Relaxed point defects in Sr4Ti3O10 (I4/mmm)

Each is one defect in a periodic cell, named by the atoms that it adds and removes. Nearby atoms may have rearranged, and its site needn't be the most stable one. Unless it was free, the lattice is the bulk crystal's, which may come from another functional.

One interstitial Cu atom (CuO50Sr20Ti15), relaxed in r2SCAN with the lattice free:
86
Lattice="7.8496 3.9444 0.0899 3.8915 -7.8222 -0.0285 5.8284 17.5442 -13.9942" pbc="T T T"
O 11.694 13.642 -13.952
O 7.778 17.546 -13.953
Ti 9.739 13.635 -13.931
Ti 13.678 17.578 -13.905
O 13.672 19.541 -13.914
O 13.609 9.684 -12.059
Sr 7.744 11.661 -12.102
Sr 11.685 11.682 -12.075
Sr 15.57 11.672 -12.091
O 5.855 13.64 -12.075
Sr 7.759 15.559 -12.086
O 9.655 9.705 -12.031
O 9.691 13.614 -12.048
O 13.695 13.656 -12.018
Sr 11.704 15.597 -12.031
Ti 13.55 9.645 -10.151
Ti 9.667 9.681 -10.174
Ti 9.712 5.773 -10.071
O 13.578 7.734 -10.117
Ti 5.768 9.703 -10.109
O 11.631 9.669 -10.12
O 15.57 9.652 -10.141
O 5.817 11.639 -10.145
O 9.703 11.654 -10.067
O 13.559 11.655 -10.145
O 7.758 13.609 -10.056
O 11.665 13.649 -10.106
O 9.666 7.739 -10.049
O 7.745 9.662 -10.034
Ti 9.717 13.605 -10.002
Sr 7.47 7.475 -8.602
Sr 7.731 3.821 -8.379
Sr 11.683 7.813 -8.277
Sr 7.786 11.655 -8.287
Sr 11.68 11.671 -8.28
O 5.744 5.744 -8.214
O 9.657 5.715 -8.152
O 5.717 9.675 -8.172
O 13.647 5.824 -8.109
O 9.854 9.835 -7.972
Cu 8.794 8.791 -6.961
O 7.735 7.747 -5.95
O 7.834 3.935 -5.842
O 11.824 4.044 -5.798
O 3.995 7.893 -5.798
O 11.873 7.907 -5.75
Sr 9.798 1.946 -5.673
Sr 5.9 1.995 -5.661
Sr 5.91 5.911 -5.642
Sr 9.804 5.927 -5.635
Sr 10.119 10.108 -5.32
O 3.923 1.998 -3.868
O 11.815 2.02 -3.901
Ti 3.972 3.934 -3.903
Ti 7.873 3.977 -3.921
O 9.831 3.973 -3.867
Ti 11.769 3.987 -3.88
O 7.886 5.928 -3.856
O 9.844 7.919 -3.888
O 5.91 0.107 -3.81
Ti 7.931 0.115 -3.8
O 9.85 0.091 -3.831
O 7.903 2.025 -3.833
O 5.925 3.933 -3.816
O 4.031 5.926 -3.777
Ti 7.922 7.902 -3.748
Sr 5.911 -1.912 -1.859
Sr 9.796 -1.922 -1.876
O 3.884 -0.002 -1.937
O 7.872 0.075 -1.891
O 11.825 0.053 -1.919
Sr 1.996 1.977 -1.91
Sr 5.886 1.985 -1.891
O 3.894 3.925 -1.904
O 7.898 3.968 -1.874
Sr 9.831 2.023 -1.836
O 3.901 -5.865 -0.023
Ti 7.826 -3.892 0.022
O 9.786 -3.883 0.001
O 3.918 -1.96 -0.008
O 7.832 -1.923 0.028
Ti 3.912 0.004 -0.017
O 5.88 0.019 0.036
O 9.811 0.036 0.031
O 3.929 1.961 0.044
Ti 7.85 3.947 0.009

One interstitial Na atom (NaO50Sr20Ti15), relaxed in r2SCAN with the lattice free:
86
Lattice="7.8415 3.9188 0 3.9209 -7.8379 0 5.881 17.6351 -14.0722" pbc="T T T"
O 9.804 11.738 -14.062
O 13.723 15.674 -14.062
Ti 13.726 17.628 -14.066
Ti 13.717 21.539 -14.067
Sr 7.841 11.746 -12.162
Sr 11.759 11.741 -12.174
Sr 15.681 11.76 -12.183
Sr 7.844 15.652 -12.183
Sr 11.765 15.67 -12.174
O 9.789 9.723 -12.109
O 13.725 9.788 -12.146
O 9.791 13.696 -12.139
O 13.737 13.716 -12.139
O 5.897 13.771 -12.109
O 7.844 5.901 -10.184
O 13.771 7.83 -10.229
Ti 5.858 9.823 -10.196
O 7.837 9.777 -10.163
O 11.762 9.755 -10.184
Ti 13.723 9.787 -10.221
O 9.809 11.735 -10.186
O 13.676 11.744 -10.229
O 5.876 11.758 -10.186
O 7.849 13.717 -10.163
Ti 9.825 13.669 -10.195
O 11.763 13.706 -10.215
Ti 9.807 5.895 -10.104
Ti 9.797 9.76 -10.103
O 9.803 7.828 -10.006
Sr 7.553 7.832 -8.491
Sr 12.053 7.823 -8.492
Sr 7.866 3.904 -8.401
Sr 7.842 11.746 -8.393
Sr 11.739 11.751 -8.401
O 5.882 5.868 -8.213
O 13.755 5.892 -8.212
O 5.852 9.764 -8.211
O 9.8 5.799 -8.136
O 9.806 9.856 -8.135
Na 9.803 7.828 -7.124
O 7.834 7.834 -5.968
O 11.772 7.822 -5.968
O 7.869 3.876 -5.892
O 11.764 3.909 -5.884
O 3.896 7.861 -5.892
Sr 9.795 1.938 -5.702
Sr 5.889 1.96 -5.702
Sr 5.882 5.868 -5.707
Sr 9.799 5.62 -5.609
Sr 9.806 10.035 -5.609
Ti 3.895 3.912 -3.993
Ti 7.867 7.824 -3.992
O 9.803 7.828 -4.014
O 5.882 0.027 -3.876
Ti 7.875 0.009 -3.915
O 9.817 -0.003 -3.941
O 7.843 1.949 -3.883
O 11.788 1.947 -3.916
O 3.897 1.952 -3.916
O 5.869 3.902 -3.94
Ti 7.808 3.889 -3.915
O 9.804 3.872 -3.876
Ti 11.762 3.908 -3.895
O 3.918 5.872 -3.945
O 7.846 5.864 -3.946
O 3.923 -0.01 -1.958
O 7.865 -0.034 -1.966
O 11.795 -0.032 -1.987
O 3.891 3.931 -1.987
O 7.822 3.933 -1.966
Sr 5.896 -1.971 -1.924
Sr 9.802 -1.97 -1.939
Sr 1.945 1.949 -1.923
Sr 9.805 1.945 -1.932
Sr 5.878 1.953 -1.932
Ti 3.922 -3.934 -0.036
O 5.883 -3.929 -0.004
Ti 7.839 -3.926 -0.037
O 9.798 -3.928 -0.023
O 3.922 -1.972 -0.022
O 1.959 -0.011 -0.013
Ti 3.92 -0.011 -0.022
O 5.885 -0.009 -0.013
O 9.809 -0.011 -0.023
O 7.843 1.95 -0.047
O 3.922 1.952 -0.022

One interstitial P atom (O50PSr20Ti15, net moment 1 μB), relaxed in r2SCAN with the lattice free:
86
Lattice="7.8458 3.9145 -0.0134 3.9217 -7.8266 0.0292 -5.8878 -17.5599 -14.2221" pbc="T T T"
O 3.93 -21.486 -14.161
O -1.956 -19.538 -14.19
O 1.967 -19.524 -14.173
O 0.008 -17.582 -14.174
O 2.058 -13.666 -12.35
Sr -0.031 -19.553 -12.285
Sr 3.856 -19.503 -12.318
O 5.883 -17.6 -12.261
O -1.993 -17.538 -12.267
Sr -0.071 -15.671 -12.334
Sr 3.925 -15.663 -12.332
Sr -3.922 -15.615 -12.34
O -1.985 -13.689 -12.273
O 1.995 -17.511 -12.231
Ti 1.908 -13.666 -10.517
O 5.89 -15.607 -10.369
O 0.009 -13.619 -10.417
O 0.002 -17.57 -10.313
Ti 1.906 -17.57 -10.287
O 3.932 -17.574 -10.264
O -1.937 -15.611 -10.286
Ti -1.97 -13.676 -10.324
Ti 5.81 -13.706 -10.319
O 3.929 -13.646 -10.312
O -1.977 -11.692 -10.349
O 1.975 -11.704 -10.302
Ti 1.95 -9.793 -10.299
O 3.936 -9.749 -10.325
O 1.951 -15.573 -10.217
Sr -0.132 -15.789 -8.457
Sr 4.036 -15.748 -8.469
Sr -0.164 -11.638 -8.5
Sr 4.026 -11.607 -8.503
Sr 3.91 -7.803 -8.531
O 2.009 -9.601 -8.353
O 5.897 -13.702 -8.298
O -1.992 -9.795 -8.312
O 5.916 -9.736 -8.332
P 1.946 -13.742 -8.056
O 1.941 -12.326 -7.308
O 0.043 -7.974 -5.871
O 3.963 -7.857 -5.917
O 7.748 -11.828 -5.835
O 4.19 -11.687 -5.838
Sr 1.945 -9.963 -5.829
Sr 5.925 -9.8 -5.752
O 7.6 -7.727 -5.833
Sr 1.933 -5.916 -5.764
Sr 5.842 -5.862 -5.764
Sr 1.945 -13.828 -5.362
O 1.975 -11.759 -3.992
Ti 3.944 -11.767 -3.976
Ti 0.036 -7.925 -3.964
Ti 3.903 -7.892 -4.01
Ti 7.779 -7.85 -3.963
O 3.939 -9.811 -3.89
O 7.817 -9.808 -3.9
O 1.972 -7.892 -3.935
O 0.03 -5.91 -3.939
O 3.887 -5.919 -3.904
Ti 3.866 -4.004 -3.933
O 5.891 -4.008 -3.878
O 5.854 -7.845 -3.799
O 7.864 -5.909 -3.816
O 1.972 -3.955 -3.778
Sr 9.789 -5.94 -1.962
Sr 1.955 -2.003 -1.956
O 4 -0.057 -1.955
O 7.792 -0.041 -1.95
O 3.855 -7.851 -1.948
Sr 1.919 -5.913 -1.941
Sr 5.86 -5.894 -1.945
O 3.959 -3.928 -1.933
O 7.891 -3.895 -1.933
Sr 5.865 -2.008 -1.9
Ti 3.877 -7.873 -0.087
O 1.977 -0.021 -0.085
O 3.936 -5.891 0
O 7.857 -5.885 -0.007
Ti 3.892 -3.969 -0.002
Ti 7.822 -3.956 -0.02
O 1.97 -3.934 -0.004
O 5.9 -3.928 0.009
Ti 3.878 -0.049 -0.045
Ti 7.801 -0.03 -0.043
O 7.854 1.94 -0.037

One interstitial Al atom (AlO50Sr20Ti15, net moment 2.3 μB), relaxed in r2SCAN with the lattice free:
86
Lattice="7.8481 3.924 0 3.924 -7.8481 0 -17.6582 5.8861 -14.1676" pbc="T T T"
O -13.731 0.002 -14.103
O -9.808 -0.007 -14.103
Ti -13.714 1.956 -14.142
O -7.846 1.96 -14.107
Ti -13.75 5.888 -14.142
O -11.782 5.874 -14.143
O -7.834 5.893 -14.143
Sr -7.852 -0.022 -12.289
Sr -7.84 3.942 -12.289
O -9.93 -1.998 -12.19
Sr -11.77 -0.002 -12.249
O -5.77 1.945 -12.186
O -13.609 1.994 -12.19
O -9.921 1.974 -12.186
Sr -11.771 3.941 -12.246
O -9.808 5.884 -12.224
Sr -7.845 7.826 -12.246
O -7.846 1.96 -10.434
O -7.858 -2.01 -10.34
Ti -5.884 -1.964 -10.308
Ti -9.764 1.959 -10.33
Ti -5.928 1.96 -10.33
O -7.833 5.93 -10.34
O -9.828 -0.003 -10.228
O -5.906 0.002 -10.237
O -1.96 -0.002 -10.234
Ti -2.013 1.927 -10.22
O -9.786 3.918 -10.237
O -5.863 3.922 -10.228
Ti -5.831 5.916 -10.22
O -3.975 1.941 -10.038
O -3.868 5.902 -10.038
Sr -7.846 -0.269 -8.639
Sr -7.846 4.188 -8.639
Sr -3.922 3.922 -8.45
Sr -3.925 -0.05 -8.449
Sr 0.006 0.045 -8.449
O -5.884 -1.964 -8.257
O -2.051 -1.944 -8.234
O -1.869 1.939 -8.234
O -9.336 1.948 -8.066
O -6.355 1.971 -8.066
Al -7.846 1.96 -7.09
O -3.933 -4.398 -6.114
O 0.014 4.393 -6.114
O -0.018 -0.093 -5.945
O -3.901 0.089 -5.945
O -3.922 3.922 -5.923
Sr -1.912 -1.968 -5.731
Sr -2.007 1.963 -5.731
Sr 1.964 1.96 -5.729
Sr 1.698 -1.964 -5.54
Sr -5.617 1.96 -5.54
O 3.945 1.906 -4.141
O -0.016 2.013 -4.141
Ti -3.889 -0.055 -3.96
O 1.964 0.018 -3.952
Ti -0.03 0.051 -3.96
O 1.965 3.901 -3.952
O -1.964 -3.948 -3.942
Ti 0.002 -3.926 -3.871
O 1.968 -3.904 -3.942
O -1.96 -0.002 -3.946
O -0.044 -1.952 -3.839
Ti 3.926 -0.047 -3.85
O -3.876 1.947 -3.839
Ti 0.003 3.966 -3.85
O 3.926 -1.964 -3.746
O 3.912 -4.04 -1.994
O 0.002 -3.926 -1.955
O -0.032 0.12 -1.989
O 3.941 0.111 -1.994
O 3.96 3.799 -1.989
Sr 1.945 -5.889 -1.934
Sr 1.944 -1.958 -1.89
Sr 5.908 -1.97 -1.89
Sr 1.964 1.96 -1.931
Sr 5.908 1.961 -1.934
O 5.893 -3.927 -0.077
O 3.926 -1.964 -0.072
O 1.96 -0.002 -0.077
Ti 7.846 -3.944 -0.038
O 7.86 -1.977 -0.036
Ti 0.006 0.016 -0.038
Ti 7.85 -0.002 -0.006
O 7.841 1.972 -0.036

One interstitial H atom (HO50Sr20Ti15), relaxed in r2SCAN with the lattice free:
86
Lattice="7.8283 3.905 0.0006 3.9142 -7.8101 -0.0014 5.8713 17.5704 -14.1153" pbc="T T T"
Ti 9.784 9.749 -14.092
O 9.777 11.704 -14.107
Ti 9.769 13.66 -14.081
Ti 13.688 13.685 -14.112
O 9.78 15.617 -14.113
Ti 9.787 17.577 -14.1
O 11.742 17.578 -14.113
O 13.688 15.626 -14.049
Ti 13.691 17.57 -14.004
O 9.774 9.719 -12.161
O 13.701 9.78 -12.162
Sr 7.831 11.698 -12.159
Sr 11.741 11.714 -12.193
Sr 15.633 11.725 -12.164
O 13.697 13.639 -12.163
O 9.765 13.667 -12.16
Sr 7.832 15.632 -12.157
Sr 11.726 15.606 -12.16
O 5.865 13.709 -12.142
O 7.823 5.848 -10.185
O 9.772 7.805 -10.157
O 13.691 7.808 -10.206
Ti 5.87 9.77 -10.168
O 7.824 9.76 -10.197
O 11.735 9.756 -10.206
Ti 13.701 9.755 -10.154
O 5.869 11.717 -10.216
O 9.773 11.709 -10.217
O 13.699 11.711 -10.192
O 7.817 13.669 -10.181
Ti 9.765 13.668 -10.151
O 11.735 13.67 -10.215
Ti 9.776 5.857 -10.103
Ti 9.775 9.749 -10.147
Sr 11.734 11.728 -8.53
Sr 7.829 3.874 -8.403
Sr 7.794 7.809 -8.403
Sr 11.746 7.82 -8.393
Sr 7.827 11.707 -8.396
O 5.857 5.847 -8.201
O 9.771 5.828 -8.193
O 13.703 5.853 -8.217
O 5.864 9.773 -8.216
O 9.78 9.776 -8.198
O 3.907 7.939 -6.076
O 7.824 3.885 -5.898
O 11.725 3.894 -5.896
H 3.908 6.996 -5.877
O 11.737 7.701 -5.925
O 7.823 7.8 -5.908
Sr 5.845 1.951 -5.696
Sr 9.778 1.958 -5.693
Sr 6.035 5.782 -5.703
Sr 9.797 5.844 -5.692
Sr 9.609 9.687 -5.699
O 3.905 5.909 -4.205
Ti 3.905 3.922 -3.987
O 5.878 -0.011 -3.945
O 9.759 -0.023 -3.944
O 7.822 1.921 -3.9
O 11.713 1.943 -3.907
O 3.907 1.961 -3.878
O 5.866 3.914 -3.918
Ti 7.837 3.89 -3.909
O 9.782 3.895 -3.903
Ti 11.737 3.91 -3.925
O 7.844 5.846 -3.909
Ti 7.807 7.798 -3.906
O 9.776 7.827 -3.915
Ti 7.817 0.003 -3.754
O 7.823 -3.783 -1.988
O 7.817 -0.113 -1.964
O 3.923 -0.021 -1.96
O 11.718 -0.01 -1.963
O 7.822 3.904 -1.963
Sr 5.823 -1.978 -1.892
Sr 9.815 -1.982 -1.887
Sr 1.955 1.961 -1.923
Sr 5.827 1.989 -1.902
Sr 9.812 1.977 -1.887
O 7.826 1.938 -0.051
O 3.903 1.965 -0.052
O 5.858 -3.905 -0.007
O 9.778 -3.907 -0.01
O 1.954 -0.001 0.001
O 9.77 -0.003 -0.003

One interstitial Cl atom (ClO50Sr20Ti15, net moment 1 μB), relaxed in r2SCAN with the lattice free:
86
Lattice="7.8366 3.9167 -0.0111 3.915 -7.8269 0.0231 -5.8829 -17.5742 -14.2531" pbc="T T T"
Ti -1.99 -21.532 -14.191
Ti 1.928 -21.512 -14.223
O 3.895 -21.534 -14.195
O -1.992 -19.589 -14.237
Ti -1.968 -17.609 -14.221
O 3.877 -17.633 -14.205
O -1.982 -15.671 -14.223
O 1.933 -15.673 -14.198
Ti 1.953 -13.71 -14.199
Ti 1.931 -17.613 -14.113
O 1.871 -21.49 -12.296
Sr -0.043 -19.586 -12.255
Sr 3.918 -19.57 -12.282
O 1.865 -17.666 -12.28
O -2.007 -17.641 -12.29
O 5.889 -17.643 -12.306
Sr -0.044 -15.65 -12.288
Sr -3.928 -15.643 -12.329
Sr 3.91 -15.62 -12.281
O 2.031 -13.679 -12.316
O 3.849 -17.596 -10.464
O 0.01 -13.687 -10.507
O -1.989 -15.658 -10.373
O -0.023 -17.604 -10.322
O 1.934 -15.659 -10.342
O 5.819 -15.647 -10.338
O 3.89 -13.688 -10.261
Ti 5.871 -13.686 -10.255
Ti -1.92 -13.649 -10.285
O -1.955 -11.731 -10.292
O 1.937 -11.739 -10.319
Ti 1.876 -9.739 -10.26
O 3.886 -9.711 -10.27
Ti 1.953 -17.586 -10.22
Ti 1.928 -13.689 -10.248
Sr 3.933 -11.589 -8.759
Sr -0.032 -15.681 -8.472
Sr -0.008 -11.76 -8.47
Sr 3.915 -7.786 -8.487
Sr 3.879 -15.598 -8.44
O -1.683 -13.765 -8.436
O 1.604 -9.785 -8.43
O 1.802 -13.769 -8.349
O 5.92 -13.728 -8.337
O -1.935 -9.757 -8.333
O 3.863 -9.567 -6.967
Cl 3.847 -12.167 -6.181
O -0.033 -11.814 -5.893
O 7.826 -11.845 -5.894
O -0.052 -7.864 -5.886
O 3.995 -7.619 -5.859
Sr 5.887 -9.788 -5.757
Sr 1.745 -13.909 -5.69
Sr 1.851 -9.819 -5.75
Sr 2.101 -6.021 -5.702
Sr 5.865 -5.909 -5.703
O 3.902 -9.874 -3.994
O 1.905 -3.994 -3.958
O 1.964 -11.812 -3.898
O 7.813 -9.853 -3.889
Ti -0.031 -7.854 -3.928
O 1.945 -7.908 -3.944
Ti 3.914 -7.919 -3.875
O 5.868 -7.907 -3.859
Ti 7.814 -7.87 -3.919
O 7.796 -5.937 -3.904
Ti 3.852 -3.991 -3.887
O 5.848 -3.976 -3.885
O -0.018 -5.933 -3.781
O 3.898 -5.929 -3.816
Ti -0.035 -3.97 -3.683
O 3.864 -7.955 -1.954
O 3.835 -3.937 -1.954
O 3.933 -0.057 -1.963
Sr 1.967 -5.969 -1.867
Sr 5.869 -5.918 -1.91
Sr 9.724 -5.889 -1.876
O 7.856 -4.02 -1.939
O -0.005 -3.883 -1.913
Sr 1.983 -1.971 -1.882
Sr 5.809 -2.041 -1.896
O 1.946 -0.051 -0.051
O 3.895 -5.932 -0.021
O 5.846 -3.971 -0.037
O 7.808 -1.998 -0.045
O 5.854 -0.052 -0.004
